Relaxed surfaces of Nb3Cr3C (Fd-3m)

Miller indices refer to the conventional cell with roughly a = 11.6 Å. A slab's termination, or an adsorbate's site, needn't be the most stable one. Unless it was free, the lattice is the bulk crystal's, which may come from another functional.

A (111) slab with N added as an adsorbate (8 C, 24 Cr, 1 N and 24 Nb atoms), relaxed in r2SCAN with the first 28 atoms held:
57
Lattice="8.1302 0 0 -4.0651 7.041 0 0 0 26.5354" pbc="T T F"
C 2.033 1.117 6.443
Nb 0.51 2.642 6.356
Nb 3.555 2.642 6.356
C -0.049 4.722 6.443
C 4.114 4.722 6.443
Nb 2.033 5.278 6.356
Cr 6.098 1.173 6.784
Nb -2.033 4.12 7.072
Nb -3.546 6.741 7.072
Nb -0.519 6.741 7.072
Cr -0.75 1.914 8.507
Cr 4.815 1.914 8.507
Cr 2.033 6.734 8.507
Nb 2.033 1.694 8.734
Nb 0.45 4.434 8.734
Nb 3.615 4.434 8.734
Cr -2.033 5.867 9.153
Cr 0 0 9.907
Cr 4.065 0 9.907
Cr -2.033 3.52 9.907
C 2.033 3.52 9.907
Cr 6.098 1.173 10.639
Nb 0.468 2.617 11.119
Nb 3.597 2.617 11.119
Nb 2.033 5.327 11.119
Cr 2.033 0.299 11.257
Cr -0.758 5.131 11.257
Cr 4.823 5.131 11.257
Nb 4.527 0.264 12.789
Nb 7.668 0.267 12.783
Nb 6.099 2.989 12.789
C 0 2.344 13.22
C 4.076 2.341 13.224
Cr -2.029 5.865 13.221
C 2.035 5.869 13.22
Nb 2.033 1.726 13.678
Nb 0.48 4.417 13.69
Nb 3.587 4.418 13.678
Cr -2.014 4.411 15.183
Cr -3.294 6.596 15.15
Cr -0.762 6.579 15.183
Nb -0.488 2.059 15.331
Nb 4.539 2.073 15.33
Nb 2.038 6.434 15.331
Cr 2.02 3.528 15.767
Cr 2.061 1.112 16.544
Cr 4.133 4.7 16.544
Cr 0.047 4.667 16.594
C 6.114 1.164 16.654
Cr -1.934 5.81 17.265
Nb 7.79 0.196 17.651
Cr 0.769 2.684 17.652
Cr 2.125 5.033 17.652
Nb 4.489 0.345 17.778
Nb 6.011 2.98 17.778
Cr 3.197 2.848 17.862
N 4.525 2.081 18.817

A (211) slab (20 C, 60 Cr and 60 Nb atoms), relaxed in r2SCAN with the first 58 atoms held:
140
Lattice="8.1302 0 0 0 19.9148 0 0 0 27.9872" pbc="T T F"
Nb 6.098 3.767 11.75
Nb 6.098 18.703 11.75
Cr 0.758 18.565 11.945
Cr 3.308 18.565 11.945
Nb 0.468 5.426 12.112
Nb 3.597 5.426 12.112
Nb 0.468 10.405 12.112
Nb 3.597 10.405 12.112
Cr 6.098 11.926 12.084
C 0 3.319 12.383
C 4.065 3.319 12.383
Cr 0 13.277 12.383
Cr 4.065 13.277 12.383
Nb 4.533 1.212 12.653
Nb 7.662 1.212 12.653
Cr 2.033 14.627 12.681
Nb 4.533 16.148 12.653
Nb 7.662 16.148 12.653
Cr 4.823 7.989 12.82
Cr 7.373 7.989 12.82
Nb 2.033 2.871 13.016
Nb 2.033 7.85 13.016
Cr 2.033 0 13.556
C 6.098 0 13.556
Cr 6.098 5.907 13.556
C 2.033 9.957 13.556
Cr 6.098 9.957 13.556
Cr 6.098 14.008 13.556
Nb 2.033 12.065 14.097
Nb 2.033 17.043 14.097
Cr 4.823 11.926 14.292
Cr 7.373 11.926 14.292
Cr 2.033 5.288 14.431
Nb 4.533 3.767 14.459
Nb 7.662 3.767 14.459
Nb 4.533 18.703 14.459
Nb 7.662 18.703 14.459
Cr 0 6.638 14.73
Cr 4.065 6.638 14.73
C 0 16.596 14.73
C 4.065 16.596 14.73
Cr 6.098 7.989 15.028
Nb 0.468 9.51 15
Nb 3.597 9.51 15
Nb 0.468 14.488 15
Nb 3.597 14.488 15
Cr 0.758 1.35 15.167
Cr 3.308 1.35 15.167
Nb 6.098 1.212 15.363
Nb 6.098 16.148 15.363
Cr 2.033 3.319 15.903
C 6.098 3.319 15.903
Cr 2.033 7.37 15.903
C 2.033 13.277 15.903
Cr 6.098 13.277 15.903
Cr 2.033 19.183 15.903
Nb 6.098 5.426 16.444
Nb 6.098 10.405 16.444
Nb 0.256 3.328 7.553
Nb 3.809 3.328 7.553
Cr 6.098 4.948 7.76
Cr 4.774 1.279 8.246
Cr 7.421 1.279 8.246
Nb 2.033 1.024 8.468
C 2.033 3.186 8.726
Cr 6.098 3.125 8.977
Cr 6.098 7.054 9.104
Cr 2.033 13.413 9.129
Cr 6.098 19.078 9.052
Nb 2.033 5.277 9.432
Cr 4.771 5.261 9.514
Cr 7.425 5.261 9.514
Nb 2.033 10.421 9.645
Nb 4.467 17.04 9.799
Nb 7.728 17.04 9.799
Cr 2.033 18.497 9.752
C 4.131 9.997 9.874
C 8.065 9.997 9.874
Nb 4.546 12.105 9.881
Nb 7.649 12.105 9.881
Cr 4.078 19.846 10.022
Cr 8.117 19.846 10.022
Nb 0.498 2.843 10.334
Nb 3.567 2.843 10.334
Nb 0.444 7.902 10.344
Nb 3.621 7.902 10.344
Cr 6.098 1.279 10.426
Cr 0.728 14.624 10.483
Cr 3.337 14.624 10.483
Nb 6.098 9.554 10.669
Nb 6.098 14.433 10.728
C 2.033 6.646 11.122
Cr 2.033 12.535 11.119
C 6.098 16.58 11.101
Cr 6.098 6.625 11.198
Cr 2.033 16.549 11.157
Cr 2.033 0.678 11.273
Cr 0.75 5.299 16.688
Cr 3.315 5.299 16.688
Cr 6.098 18.615 16.741
Nb 0.468 12.023 16.821
Nb 3.597 12.023 16.821
Nb 0.504 17.069 16.797
Nb 3.561 17.069 16.797
Cr 0.012 -0.001 17.062
Cr 4.053 -0.001 17.062
C 4.1 9.961 17.223
C 8.095 9.961 17.223
Nb 4.53 2.83 17.316
Nb 7.666 2.83 17.316
Nb 4.584 7.865 17.281
Nb 7.612 7.865 17.281
Cr 2.033 1.397 17.377
Nb 2.033 9.496 17.549
Cr 4.809 14.706 17.482
Cr 7.386 14.706 17.482
Nb 2.033 14.552 17.69
Cr 2.033 6.59 18.033
Cr 6.098 12.71 18.01
Cr 6.098 16.79 18.229
Cr 6.098 0.758 18.401
C 6.098 6.76 18.385
C 2.033 16.593 18.402
Nb 2.033 3.713 18.755
Nb 2.033 18.767 18.84
Cr 4.779 18.704 18.858
Cr 7.416 18.704 18.858
Nb 4.561 5.369 18.976
Nb 7.634 5.369 18.976
Cr 4.18 13.698 19.191
Cr 8.015 13.698 19.191
Nb 0.519 1.273 19.631
Nb 3.546 1.273 19.631
C 0.08 3.383 19.572
C 3.985 3.383 19.572
Cr 6.098 14.931 19.621
Nb 0.299 16.23 19.571
Nb 3.766 16.23 19.571
Nb 6.098 2.957 19.762
C 2.033 0.142 20.438

A (511) slab (20 C, 60 Cr and 60 Nb atoms), relaxed in r2SCAN with the first 56 atoms held:
140
Lattice="8.1302 0 0 -4.0651 21.1229 0 0 0 26.9502" pbc="T T F"
Nb 2.033 11.524 11.455
Nb 6.098 7.252 11.623
Cr -2.033 17.019 11.647
Nb -0.468 9.838 11.666
Nb 4.533 9.838 11.666
Cr 0.758 2.984 11.778
Cr 3.308 2.984 11.778
Cr 2.033 5.085 11.816
C 6.098 5.085 11.816
Cr 0 15.647 11.816
Cr 4.065 15.647 11.816
Cr 0.758 7.187 11.853
Cr 3.308 7.187 11.853
Nb 4.533 0.332 11.965
Nb 7.662 0.332 11.965
Nb 6.098 2.918 12.008
Cr 2.033 14.274 11.984
Nb -2.033 19.769 12.176
Nb -0.468 12.849 12.518
Nb 4.533 12.849 12.518
Cr 2.033 16.728 12.678
Cr 2.033 8.997 12.922
C 6.098 8.997 12.922
C 0 19.558 12.922
C 4.065 19.558 12.922
Cr 2.033 1.266 13.166
Nb -0.468 5.144 13.326
Nb 4.533 5.144 13.326
Nb 2.033 19.347 13.668
Nb -2.033 15.075 13.835
Cr 2.033 3.72 13.86
Nb -0.468 17.662 13.879
Nb 4.533 17.662 13.879
Cr 0 2.347 14.028
Cr 4.065 2.347 14.028
Cr 0.758 10.807 13.991
Cr 3.308 10.807 13.991
C -2.033 12.908 14.028
Cr 2.033 12.908 14.028
Cr 0.758 15.01 14.066
Cr 3.308 15.01 14.066
Cr 6.098 0.974 14.197
Nb -0.468 8.155 14.177
Nb 4.533 8.155 14.177
Nb -2.033 10.742 14.221
Nb 2.033 6.47 14.389
Nb -3.597 20.673 14.731
Nb -0.468 20.673 14.731
Cr 6.098 3.428 14.891
C 0 6.259 15.135
C 4.065 6.259 15.135
C -2.033 16.82 15.135
Cr 2.033 16.82 15.135
Cr 2.033 9.089 15.379
Nb -0.468 12.968 15.539
Nb 4.533 12.968 15.539
Cr -2.033 19.449 7.716
Cr 0.069 20.661 7.69
Cr 3.996 20.661 7.69
Nb 6.098 4.106 7.989
Nb 0.325 18.243 8.199
Nb 3.74 18.243 8.199
C -0.032 3.855 8.52
C 4.097 3.855 8.52
Cr 2.033 0.918 8.641
Cr -2.033 14.486 8.787
Cr 6.098 7.196 8.897
Nb 0.591 10.545 8.998
Nb 3.474 10.545 8.998
Nb 2.033 3.659 9.277
Nb 4.532 2.012 9.443
Nb 7.664 2.012 9.443
Cr 6.098 9.06 9.354
Nb 2.033 20.421 9.432
C 2.033 18.27 9.468
Cr -0.717 16.214 9.607
Cr 4.782 16.214 9.607
Cr -3.311 20.457 9.595
Cr -0.754 20.457 9.595
Cr -2.033 18.252 9.657
Cr 0.091 7.886 9.774
Cr 3.974 7.886 9.774
Nb 0.482 13.671 9.784
Nb 3.583 13.671 9.784
Cr 2.033 6.406 9.904
Nb 2.033 16.136 9.905
Nb -2.033 11.828 10.022
Nb -0.461 5.081 10.218
Nb 4.526 5.081 10.218
Cr 2.033 8.975 10.459
C 0.031 11.745 10.637
C 4.034 11.745 10.637
C 6.098 1.142 10.651
Cr 2.033 1.198 10.824
Cr -2.033 14.508 10.909
Nb 0.476 18.414 11.113
Nb 3.589 18.414 11.113
Nb 6.098 5.983 15.836
Nb 2.033 1.79 16.022
Nb 0.496 4.365 16.07
Nb 3.569 4.365 16.07
Cr 0.038 10.172 16.147
Cr 4.027 10.172 16.147
Cr 2.033 11.608 16.055
Cr 2.033 20.765 16.185
Cr 4.818 1.722 16.338
Cr 7.378 1.722 16.338
Nb -0.457 15.905 16.342
Nb 4.522 15.905 16.342
Cr 0.696 18.623 16.299
Cr 3.369 18.623 16.299
C -2.033 20.757 16.323
Nb -2.033 18.605 16.38
Cr 6.098 8.783 16.528
Nb 2.033 14.249 16.616
Nb 0.455 7.325 17.005
Nb 3.61 7.325 17.005
Cr -2.033 11.332 17.203
Cr 2.033 17.103 17.279
C 2.033 3.5 17.419
Cr 6.098 3.587 17.357
C 0.067 14.133 17.492
C 3.998 14.133 17.492
Nb -3.705 20.971 17.627
Nb -0.36 20.971 17.627
Nb -2.033 13.826 17.893
Cr 2.033 19.515 17.909
Cr -0.754 9.598 18.1
Cr 4.819 9.598 18.1
Nb 2.033 9.567 18.175
Nb 0.541 12.143 18.196
Nb 3.524 12.143 18.196
Cr -0.768 5.202 18.289
Cr 4.833 5.202 18.289
Nb 0.366 2.687 18.417
Nb 3.7 2.687 18.417
Cr 6.098 6.935 18.403
C 2.033 7.426 18.443
Nb 2.033 5.359 18.57
C 2.033 11.287 19.33

A (331) slab (16 C, 48 Cr and 48 Nb atoms), relaxed in r2SCAN with the first 44 atoms held:
112
Lattice="8.1302 0 0 4.0651 17.7194 0 0 0 26.1614" pbc="T T F"
Nb 6.098 0.178 10.991
Cr 6.098 12.242 11.014
Nb 3.597 8.501 11.598
Nb 8.598 8.501 11.598
Cr 8.888 15.333 11.595
Cr 11.438 15.333 11.595
Nb 6.098 15.1 11.65
Nb 4.533 2.69 12.006
Nb 7.662 2.69 12.006
Cr 2.033 4.197 12.132
C 6.098 4.197 12.132
Cr 4.065 13.056 12.132
Cr 8.13 13.056 12.132
Nb 4.533 5.703 12.258
Nb 7.662 5.703 12.258
Nb 10.163 11.013 12.614
Cr 4.823 10.78 12.668
Cr 7.373 10.78 12.668
Nb 4.533 17.612 12.666
Nb 7.662 17.612 12.666
Nb 6.098 8.215 13.273
Cr 10.163 13.87 13.25
Cr 2.033 2.094 13.406
C 4.065 7.461 13.451
C 8.13 7.461 13.451
Cr 6.098 12.827 13.496
C 6.098 16.32 13.451
Cr 10.163 16.32 13.451
Nb 2.033 6.706 13.629
Cr 6.098 1.051 13.652
Cr 3.308 4.142 14.233
Cr 8.888 4.142 14.233
Nb 4.533 15.029 14.236
Nb 7.662 15.029 14.236
Nb 6.098 3.908 14.288
Nb 3.597 9.219 14.644
Nb 8.598 9.219 14.644
Cr 4.065 1.865 14.77
Cr 8.13 1.865 14.77
Cr 6.098 10.725 14.77
C 10.163 10.725 14.77
Nb 3.597 12.231 14.896
Nb 8.598 12.231 14.896
Nb 6.098 17.541 15.251
Nb 4.533 4.774 7.556
Nb 7.662 4.774 7.556
C 6.098 3.356 7.955
Cr 6.098 6.621 8.159
C 4.087 12.187 8.22
C 8.108 12.187 8.22
Cr 2.033 3.543 8.313
Nb 10.163 12.819 8.27
Cr 2.033 5.645 8.387
Nb 6.098 11.448 8.428
Cr 5.08 8.819 8.971
Cr 7.115 8.819 8.971
Nb 4.646 2.169 9.052
Nb 7.549 2.169 9.052
Nb 2.033 8.297 9.071
C 6.098 15.37 9.312
Cr 4.051 6.56 9.517
Cr 8.144 6.56 9.517
Nb 4.577 13.85 9.461
Nb 7.618 13.85 9.461
Cr 10.163 15.4 9.748
Nb 4.611 16.857 9.741
Nb 7.584 16.857 9.741
Nb 6.098 4.526 10.01
Nb 3.615 11.067 10.031
Nb 8.581 11.067 10.031
Cr 3.309 4.264 10.058
Cr 8.886 4.264 10.058
Nb 2.033 1.697 10.609
Cr 6.098 7.294 10.634
C 4.071 0.934 10.726
C 8.124 0.934 10.726
C 10.163 9.75 10.707
Cr 10.163 13.291 10.725
Cr 2.033 6.262 10.932
Cr 6.098 9.796 10.892
Nb 4.558 6.384 15.272
Nb 7.637 6.384 15.272
Cr 8.895 17.279 15.327
Cr 11.43 17.279 15.327
Nb 10.163 14.67 15.873
Cr 2.033 2.64 15.986
Cr 6.098 8.542 16.04
Cr 2.033 5.08 16.084
Cr 6.098 1.637 16.189
C 6.098 5.07 16.227
Cr 2.033 7.563 16.237
Nb 6.098 13.234 16.222
C 4.035 13.91 16.238
C 8.161 13.91 16.238
Nb 4.454 3.804 16.798
Nb 7.741 3.804 16.798
Cr 4.823 10.639 16.814
Cr 7.372 10.639 16.814
Nb 10.163 10.404 16.91
Nb 4.632 15.769 17.085
Nb 7.563 15.769 17.085
Cr 10.163 17.329 17.158
Cr 4.092 8.487 17.324
Cr 8.103 8.487 17.324
Nb 0.445 0.982 17.398
Nb 3.62 0.982 17.398
Cr 3.398 6.255 17.634
Cr 8.797 6.255 17.634
C 6.098 17.309 17.629
Nb 6.098 6.503 17.798
Cr 2.033 8.343 18.344
Cr 6.098 9.738 18.278

A (210) slab (16 C, 48 Cr and 48 Nb atoms), relaxed in r2SCAN with the first 42 atoms held:
112
Lattice="11.4978 0 0 -5.7489 12.855 0 0 0 24.8752" pbc="T T F"
Cr 6.285 11.33 10.579
Cr 6.285 2.811 10.73
Nb 0.775 7.07 10.654
Nb 7.848 7.07 10.654
Nb 1.437 1.235 10.95
Cr 3.41 5.861 11.058
Nb 10.061 0.347 11.246
C 0 5.142 11.297
Cr 5.749 5.142 11.297
Nb 1.437 9.937 11.348
Cr -2.874 11.569 11.297
C 2.874 11.569 11.297
Cr 8.088 4.423 11.537
Nb -1.437 9.049 11.644
Nb -0.775 3.214 11.94
Nb 3.65 3.214 11.94
Cr 5.213 7.473 11.864
Cr -0.536 11.809 12.016
Nb 4.312 10.233 12.236
Cr 8.088 2.004 12.343
Nb 7.186 9.345 12.532
C 0 1.285 12.583
Cr 5.749 1.285 12.583
Nb -1.437 6.081 12.633
C -2.874 7.713 12.583
Cr 2.874 7.713 12.583
Cr 3.41 0.567 12.822
Nb 1.437 5.193 12.929
Cr 6.285 3.617 13.15
Nb -4.974 12.212 13.225
Nb 2.099 12.212 13.225
Cr 0.536 7.953 13.301
Nb 7.186 6.377 13.521
Cr -2.339 11.003 13.629
Nb 4.312 5.489 13.817
Nb 1.437 2.224 13.919
C 2.874 3.856 13.868
Cr 8.623 3.856 13.868
Cr 0 10.284 13.868
C 5.749 10.284 13.868
Cr 2.339 9.565 14.108
Nb 10.061 1.336 14.215
C 2.888 10.134 7.444
C 5.846 3.74 7.634
Nb 1.627 11.814 7.582
Nb 4.182 8.514 7.726
Cr -3.049 10.232 7.753
Cr 0.18 3.755 7.874
Cr 9.195 2.796 7.989
Cr 0.888 6.269 8.03
Nb 7.144 7.792 7.978
Nb 1.94 1.759 8.178
Nb 6.563 1.94 8.208
Cr 6.228 10.325 8.287
C -2.849 6.385 8.522
Nb 1.428 8.975 8.472
Cr 9.223 0.627 8.561
C 0.012 12.816 8.594
Nb 7.205 4.789 8.807
Cr 2.624 6.402 8.754
Nb -1.427 7.943 8.75
Cr -5.638 12.738 8.859
Nb 4.371 4 9.03
Cr -3.368 12.138 9.03
Cr -0.509 2.298 9.189
Nb 3.68 10.938 9.331
Nb -0.77 10.964 9.304
Cr 5.22 6.649 9.447
Nb -1.398 5.088 9.564
Cr -3.376 9.688 9.769
C 2.91 2.563 9.889
Nb 4.382 0.962 10.008
Nb 1.45 4.181 9.99
C -0.035 9.024 10.004
Cr 8.626 2.564 10.092
Cr 5.729 8.965 10.083
Cr 3.397 8.281 10.29
Nb 7.215 0.054 10.383
Cr -0.512 12.627 14.446
Nb 4.989 8.348 14.455
Nb -2.109 8.357 14.5
Cr -0.545 4.095 14.646
Nb 4.329 2.525 14.777
Cr 2.882 0.003 15.009
Cr 2.342 7.12 14.98
Nb 7.22 1.646 15.12
Cr 0.053 6.541 15.069
C 5.73 6.412 15.23
Nb 4.299 11.228 15.176
C 2.849 12.84 15.302
Cr -2.385 5.735 15.535
Nb -4.316 10.306 15.538
Nb 6.458 4.417 15.741
Nb 2.051 4.601 15.717
Cr 0.54 8.847 15.741
Cr 0.495 0.259 15.904
Nb 1.362 11.463 16.031
Cr 9.114 3.358 16.06
Nb -1.503 10.745 16.239
Cr 0.146 2.401 16.262
C 5.769 2.517 16.422
Nb 7.241 7.452 16.378
Cr 3.086 9.066 16.44
Cr -0.577 4.943 16.616
Nb 4.177 6.603 16.644
C -2.85 9.086 16.59
Cr 2.464 1.718 16.727
Nb 4.99 0.688 16.897
Nb 9.656 0.923 16.911
Cr 4.857 9.219 16.99
Nb -1.281 7.8 17.112
Cr -3.45 12.744 17.286

A (511) slab (20 C, 60 Cr and 60 Nb atoms), relaxed in r2SCAN with the first 53 atoms held:
140
Lattice="8.1302 0 0 -4.0651 21.1229 0 0 0 25.6764" pbc="T T F"
C 0 1.565 10.902
C 4.065 1.565 10.902
C -2.033 12.126 10.902
Cr 2.033 12.126 10.902
Cr 2.033 4.395 11.146
Nb -0.468 8.274 11.306
Nb 4.533 8.274 11.306
Nb 6.098 1.354 11.648
Cr 2.033 6.849 11.84
Nb -2.033 18.205 11.816
Nb -3.597 20.791 11.859
Nb -0.468 20.791 11.859
Cr 0 5.476 12.008
Cr 4.065 5.476 12.008
Cr 0.758 13.936 11.971
Cr 3.308 13.936 11.971
C -2.033 16.038 12.008
Cr 2.033 16.038 12.008
Cr 0.758 18.139 12.046
Cr 3.308 18.139 12.046
Cr 6.098 4.104 12.177
Nb -0.468 11.285 12.158
Nb 4.533 11.285 12.158
Nb -2.033 13.871 12.201
Nb 2.033 9.599 12.369
Nb 0.468 2.679 12.711
Nb 3.597 2.679 12.711
Cr 6.098 6.557 12.871
C 0 9.388 13.115
C 4.065 9.388 13.115
C -2.033 19.949 13.115
Cr 2.033 19.949 13.115
Cr 2.033 12.219 13.359
Nb -0.468 16.097 13.519
Nb 4.533 16.097 13.519
Nb 6.098 9.177 13.861
Nb 2.033 4.905 14.028
Nb 0.468 7.491 14.072
Nb 3.597 7.491 14.072
Cr 2.033 14.672 14.053
Cr 4.823 0.637 14.183
Cr 7.373 0.637 14.183
C 2.033 2.738 14.221
Cr 6.098 2.738 14.221
Cr 0 13.3 14.221
Cr 4.065 13.3 14.221
Cr -0.758 4.84 14.259
Cr 4.823 4.84 14.259
Nb 2.033 0.571 14.414
Cr -2.033 11.927 14.39
Nb -3.597 19.108 14.37
Nb -0.468 19.108 14.37
Nb 2.033 17.422 14.581
Nb 6.098 2.401 7.492
C 6.098 0.299 7.599
Nb -0.288 5.022 7.582
Nb 4.353 5.022 7.582
Cr 0.729 2.768 7.698
Cr 3.337 2.768 7.698
Cr -2.033 12.063 7.773
Cr 2.033 0.601 7.937
Cr 2.033 9.368 7.891
Cr 0.143 10.741 7.873
Cr 3.922 10.741 7.873
Nb 0.541 16.78 7.872
Nb 3.524 16.78 7.872
Cr -3.311 19.232 7.867
Cr -0.754 19.232 7.867
Nb 2.033 19.379 7.964
Nb -2.033 15.086 8.056
Nb -0.321 8.108 8.404
Nb 4.386 8.108 8.404
C 6.098 4.302 8.561
C 0.052 14.861 8.562
C 4.013 14.861 8.562
Cr 2.033 11.993 8.665
Cr 2.033 4.182 8.753
Cr -2.033 17.628 8.804
Nb 4.512 0.483 9.052
Nb 7.683 0.483 9.052
Nb 2.033 14.67 9.442
Cr -2.033 20.19 9.53
Nb 6.098 10.373 9.597
Nb -0.484 12.998 9.565
Nb 4.549 12.998 9.565
Cr 0.747 6.123 9.682
Cr 3.318 6.123 9.682
C 6.098 8.187 9.69
Nb 6.098 6.025 9.944
Cr 2.033 8.137 9.872
Cr 0.738 10.285 9.872
Cr 3.327 10.285 9.872
Cr 0.012 18.76 9.886
Cr 4.053 18.76 9.886
Nb -0.507 3.448 9.969
Nb 4.572 3.448 9.969
Cr 2.033 17.375 9.954
Nb 2.033 1.812 10.174
Nb -0.473 15.983 10.519
Nb 4.538 15.983 10.519
Cr 2.033 19.876 10.7
Nb 0.521 10.491 14.913
Nb 3.544 10.491 14.913
Cr -2.033 14.422 15.117
Cr 6.098 6.681 15.333
C 2.033 6.653 15.365
C 0.034 17.233 15.411
C 4.031 17.233 15.411
Cr 2.033 19.996 15.616
Nb 0.461 2.754 15.816
Nb 3.604 2.754 15.816
Nb -2.033 17.118 16.002
Cr 6.098 1.419 16.159
Cr -2.033 10.69 16.286
Nb 2.033 12.749 16.301
Nb 0.455 15.279 16.301
Nb 3.61 15.279 16.301
Cr 0.052 21.114 16.267
Cr 4.013 21.114 16.267
Cr -0.707 12.711 16.415
Cr 4.773 12.711 16.415
Nb 2.033 8.44 16.541
Cr -0.757 8.586 16.462
Cr 4.822 8.586 16.462
Nb 0.436 5.817 16.556
Nb 3.629 5.817 16.556
Nb 6.098 4.177 16.743
C 2.033 10.598 16.701
Cr -2.033 19.869 16.678
Nb 0.514 18.532 17.013
Nb 3.551 18.532 17.013
Cr 2.033 0.66 17.183
Cr -2.033 14.475 17.245
C 2.033 14.519 17.331
Cr 6.098 7.059 17.442
C 0.025 3.995 17.514
C 4.04 3.995 17.514
Nb 0.148 10.612 17.684
Nb 3.917 10.612 17.684
Nb 2.033 3.733 18.032

A (100) slab (8 C, 24 Cr and 24 Nb atoms), relaxed in r2SCAN with the first 21 atoms held:
56
Lattice="8.1302 0 0 0 8.1302 0 0 0 25.616" pbc="T T F"
C 2.033 2.033 11.04
Cr 6.098 2.033 11.04
C 2.033 6.098 11.04
Cr 6.098 6.098 11.04
Cr 4.823 0 11.575
Cr 7.373 0 11.575
Nb 2.033 0 11.815
Nb 0.468 2.501 12.477
Nb 3.597 2.501 12.477
Nb 0.468 5.63 12.477
Nb 3.597 5.63 12.477
Nb 6.098 4.065 13.139
Cr 6.098 1.275 13.379
Cr 6.098 6.855 13.379
Cr 0 0 13.914
Cr 4.065 0 13.914
C 0 4.065 13.914
C 4.065 4.065 13.914
Cr 2.033 1.275 14.45
Cr 2.033 6.855 14.45
Nb 2.033 4.065 14.69
Nb 2.033 0 7.561
Cr 2.033 3.176 7.72
Cr 2.033 4.954 7.72
C 0.056 0 8.208
C 4.009 0 8.208
Cr 4.239 4.065 8.435
Cr 7.956 4.065 8.435
Nb 6.098 0 8.936
Cr 6.098 2.701 8.915
Cr 6.098 5.429 8.915
Nb 0.469 1.593 9.524
Nb 3.596 1.593 9.524
Nb 0.469 6.538 9.524
Nb 3.596 6.538 9.524
Nb 2.033 4.065 10.33
Cr 4.814 4.065 10.586
Cr 7.381 4.065 10.586
Nb 4.571 2.51 15.335
Nb 7.625 2.51 15.335
Nb 4.571 5.62 15.335
Nb 7.625 5.62 15.335
Nb 6.098 0 16.058
Cr 0.77 0 16.343
Cr 3.295 0 16.343
Cr 2.033 2.206 16.7
Cr 2.033 5.924 16.7
C 6.098 1.988 16.931
C 6.098 6.142 16.931
Cr 0.8 4.065 17.401
Cr 3.265 4.065 17.401
Nb 6.098 4.065 17.482
Nb 4.278 1.61 17.994
Nb 7.917 1.61 17.994
Nb 4.278 6.52 17.994
Nb 7.917 6.52 17.994

A (100) slab (8 C, 24 Cr and 24 Nb atoms), relaxed in r2SCAN:
56
Lattice="8.1302 0 0 0 8.1302 0 0 0 26.2778" pbc="T T F"
C 0.166 4.065 7.586
Cr 8.042 0 7.783
Cr 2.13 1.351 8.277
Nb 2.047 4.065 8.293
Cr 2.13 6.78 8.277
Nb 7.718 2.507 8.81
Nb 7.718 5.624 8.81
Nb 4.474 2.584 8.922
Nb 4.474 5.546 8.922
Nb 6.029 0 9.521
Cr 3.288 0 9.627
Cr 0.695 0 9.699
C 6.075 2.042 10.203
C 6.075 6.089 10.203
Cr 2.021 2.066 10.335
Cr 2.021 6.064 10.335
Cr 0.721 4.065 10.849
Cr 3.33 4.065 10.846
Nb 6.124 4.065 10.998
Nb 4.516 1.556 11.704
Nb 7.635 1.564 11.68
Nb 4.516 6.574 11.704
Nb 7.635 6.566 11.68
Nb 2.019 0 12.35
Cr 2.036 2.797 12.647
Cr 2.036 5.333 12.647
C 4.051 0 13.147
C 8.116 0 13.13
Cr 0.027 4.065 13.13
Cr 4.092 4.065 13.148
Cr 6.101 2.797 13.631
Cr 6.101 5.333 13.631
Nb 6.084 0 13.928
Nb 0.45 1.556 14.574
Nb 3.569 1.564 14.598
Nb 0.45 6.574 14.574
Nb 3.569 6.566 14.598
Nb 2.059 4.065 15.28
Cr 4.786 4.065 15.428
Cr 7.395 4.065 15.432
Cr 6.086 2.066 15.943
Cr 6.086 6.064 15.943
C 2.01 2.042 16.075
C 2.01 6.089 16.075
Cr 4.76 0 16.579
Cr 7.353 0 16.651
Nb 1.964 0 16.757
Nb 0.409 2.584 17.356
Nb 0.409 5.546 17.356
Nb 3.653 2.507 17.467
Nb 3.653 5.624 17.467
Cr 6.195 1.351 18.001
Nb 6.112 4.065 17.985
Cr 6.195 6.78 18.001
Cr 3.977 0 18.495
C 4.232 4.065 18.692
